Relaxed surfaces of SrGe (P212121)

Miller indices refer to the conventional cell with roughly a = 6.4 Å, b = 6.3 Å, c = 11.2 Å. A slab's termination, or an adsorbate's site, needn't be the most stable one. Unless it was free, the lattice is the bulk crystal's, which may come from another functional.

A (101) slab (16 Ge and 16 Sr atoms), relaxed in r2SCAN:
32
Lattice="6.3457 0 0 0 12.9792 0 0 0 25.5552" pbc="T T F"
Sr 4.356 7.228 7.781
Sr 3.518 2.725 8.314
Ge 1.108 7.224 8.512
Sr 5.354 12.218 8.538
Ge 0.419 2.024 8.827
Ge 2.127 12.957 9.02
Sr 2.542 9.892 9.561
Ge 5.806 9.111 9.806
Ge 2.752 5.824 10.098
Sr 5.931 4.967 10.385
Ge 5.287 1.895 10.931
Ge 4.214 7.668 11.294
Ge 3.663 12.831 11.254
Sr 2.145 2.658 11.562
Sr 0.535 12.185 11.832
Sr 1.003 7.743 12.287
Sr 4.176 10.158 13.268
Sr 3.708 5.716 13.723
Sr 5.318 2.263 13.993
Ge 0.49 5.07 14.301
Ge 1.041 10.233 14.261
Ge 2.115 3.027 14.624
Sr 2.759 12.934 15.17
Ge 5.925 12.077 15.457
Ge 2.633 8.79 15.749
Sr 5.715 8.009 15.994
Ge 5.3 4.944 16.535
Ge 3.592 2.898 16.729
Sr 2.181 5.683 17.017
Ge 4.281 10.677 17.044
Sr 0.345 2.197 17.241
Sr 1.183 10.673 17.774

A (100) slab (16 Ge and 16 Sr atoms), relaxed in r2SCAN:
32
Lattice="6.3457 0 0 0 11.3032 0 0 0 27.0001" pbc="T T F"
Sr 2.394 10.87 7.598
Sr 5.392 2.142 8.149
Ge 5.471 10.226 8.096
Ge 4.046 8.253 8.342
Ge 2.236 2.471 8.943
Sr 0.777 7.638 9.124
Sr 3.794 5.285 9.613
Ge 0.594 4.366 9.77
Ge 3.787 1.376 10.85
Sr 0.644 0.473 10.992
Sr 4.215 9.328 11.297
Ge 5.428 3.256 11.587
Ge 1.091 8.855 12.166
Sr 2.266 3.681 12.52
Sr 5.891 6.137 12.816
Ge 2.766 6.983 12.951
Ge 5.939 9.972 14.049
Sr 2.718 10.818 14.184
Sr 5.439 1.971 14.48
Ge 4.264 8.1 14.835
Ge 2.255 2.396 15.413
Sr 1.042 7.627 15.703
Sr 3.817 5.179 16.008
Ge 0.614 4.275 16.15
Ge 3.767 1.285 17.231
Sr 0.621 0.366 17.387
Sr 3.95 9.317 17.876
Ge 5.409 3.18 18.058
Ge 0.873 8.702 18.658
Sr 2.219 3.51 18.851
Ge 2.298 6.729 18.904
Sr 5.567 6.085 19.402

A (001) slab (8 Ge and 8 Sr atoms), relaxed in r2SCAN:
16
Lattice="6.3457 0 0 0 6.3793 0 0 0 25.9032" pbc="T T F"
Sr 3.87 2.431 7.918
Ge 0.626 2.617 8.616
Sr 2.003 5.406 9.35
Ge 5.29 4.515 9.657
Ge 2.197 1.913 10.544
Sr 5.363 0.99 10.969
Ge 3.674 3.806 11.639
Sr 0.512 3.839 12.502
Sr 2.661 0.649 13.401
Ge 5.845 0.617 14.265
Sr 4.156 4.18 14.934
Ge 0.975 5.103 15.359
Ge 4.228 1.325 16.246
Sr 1.17 2.216 16.553
Ge 2.546 5.806 17.287
Sr 5.649 5.621 17.986

A (102) slab (24 Ge and 24 Sr atoms), relaxed in r2SCAN:
48
Lattice="6.3457 0 0 0 17.0453 0 0 0 28.3419" pbc="T T F"
Sr 3.495 0.727 7.911
Ge 0.383 0.17 8.593
Ge 2.943 4.063 8.706
Sr 6.056 3.359 8.874
Ge 4.319 6.068 8.921
Sr 5.299 14.47 9.07
Ge 2.084 15.311 9.335
Sr 1.176 6.642 9.829
Sr 4.205 9.192 9.897
Ge 5.288 0.726 10.671
Ge 0.942 9.701 10.717
Sr 2.467 12.488 10.712
Sr 2.119 1.672 11.011
Ge 5.697 11.844 11.194
Ge 3.594 15.901 11.471
Sr 3.88 5.066 11.87
Sr 0.463 15.398 12.206
Ge 0.69 4.705 12.568
Ge 2.591 9.013 12.677
Ge 4.086 11.109 13.122
Sr 5.754 8.343 13.281
Sr 5.448 2.035 13.525
Ge 2.31 3.034 13.786
Sr 0.871 11.5 14.075
Sr 4.044 14.068 14.267
Ge 5.483 5.489 14.556
Sr 2.275 6.488 14.817
Sr 2.581 0.18 15.061
Ge 0.913 14.459 15.22
Ge 5.763 16.555 15.665
Ge 3.863 3.818 15.774
Sr 3.636 10.17 16.136
Sr 0.707 3.457 16.472
Ge 0.421 9.667 16.87
Ge 2.524 13.724 17.147
Sr 5.292 6.851 17.331
Sr 5.64 13.08 17.63
Ge 4.115 15.867 17.625
Ge 2.115 7.797 17.671
Sr 1.032 16.376 18.445
Sr 4.349 1.881 18.513
Ge 5.257 10.257 19.007
Sr 2.126 11.098 19.272
Ge 1.146 2.454 19.421
Sr 2.883 5.164 19.468
Ge 6.116 4.46 19.636
Ge 3.556 8.352 19.749
Sr 0.322 7.795 20.431
